Relaxed structures from a DFT study of the gas-phase reaction HfCpCl3 + Si(OH)(OSiH3)3 → HfCp(OH)Cl2 + SiCl(OSiH3)3; second reactant: a molecular model of a lone silanol, surface modeled: silica

They can include metastable forms and fragments. Learned potentials proposed many of the starting structures.

A free molecule (5 C, 2 Cl, 6 H, 1 Hf and 1 O atoms, singlet), relaxed in ωB97X-D3(BJ):
15
pbc="F F F"
Hf -1.032 -0.595 0.215
C 0.002 1.63 -0.286
H -0.638 2.51 -0.239
C 0.228 0.821 -1.421
H -0.208 0.963 -2.41
C 1.083 -0.249 -1.037
H 1.423 -1.057 -1.685
C 1.399 -0.086 0.335
H 2.024 -0.75 0.932
C 0.715 1.063 0.808
H 0.725 1.445 1.829
Cl -2.073 -1.568 -1.678
Cl -2.732 0.638 1.313
O -0.679 -2.067 1.38
H -0.236 -2.698 1.943

The reactants' complex (5 C, 3 Cl, 15 H, 1 Hf, 4 O and 4 Si atoms, singlet), relaxed in ωB97X-D3(BJ):
32
pbc="F F F"
Hf -0.381 2.16 -0.174
C -1.599 0.835 -1.888
H -1.493 -0.248 -1.855
C -2.575 1.597 -1.194
H -3.349 1.197 -0.541
C -2.332 2.967 -1.461
H -2.888 3.808 -1.05
C -1.203 3.055 -2.316
H -0.736 3.974 -2.67
C -0.754 1.736 -2.584
H 0.115 1.469 -3.186
Cl -1.23 0.814 1.658
Cl -0.747 4.151 1.056
Cl 1.839 2.931 -0.826
O 0.95 0.291 -0.272
H 1.792 0.609 -0.639
Si 0.926 -1.284 0.299
O -0.509 -1.912 -0.042
Si -1.921 -2.332 0.71
H -2.216 -3.731 0.312
H -1.781 -2.25 2.18
H -3.006 -1.45 0.222
O 2.089 -2.013 -0.553
Si 3.135 -3.267 -0.311
H 4.173 -2.868 0.67
H 3.762 -3.581 -1.616
H 2.392 -4.447 0.198
O 1.279 -1.343 1.863
Si 1.499 -0.407 3.208
H 2.685 -0.957 3.911
H 0.314 -0.496 4.087
H 1.771 0.993 2.803

The reactants' complex (5 C, 3 Cl, 15 H, 1 Hf, 4 O and 4 Si atoms, singlet), relaxed in ωB97X-D3(BJ):
32
pbc="F F F"
Hf -1.357 1.736 -0.075
C -0.367 1.179 -2.287
H 0.289 0.311 -2.339
C -1.776 1.167 -2.457
H -2.385 0.29 -2.671
C -2.253 2.486 -2.255
H -3.294 2.803 -2.287
C -1.14 3.314 -1.955
H -1.178 4.375 -1.707
C 0.026 2.506 -1.98
H 1.038 2.842 -1.758
Cl -2.143 -0.529 0.294
Cl -3.396 2.628 0.735
Cl -0.089 3.328 1.267
O 0.556 0.647 0.589
H 1.091 1.332 1.023
Si 1.108 -0.929 0.713
O 0.79 -1.676 -0.67
Si -0.248 -2.794 -1.305
H -1.119 -2.13 -2.302
H -1.045 -3.44 -0.239
H 0.588 -3.81 -1.991
O 0.47 -1.671 1.984
Si -0.685 -1.529 3.159
H -1.846 -2.384 2.835
H -1.08 -0.107 3.302
H -0.057 -1.996 4.421
O 2.701 -0.755 0.918
Si 3.928 -1.615 1.611
H 3.856 -3.031 1.171
H 5.203 -1.006 1.168
H 3.815 -1.544 3.088
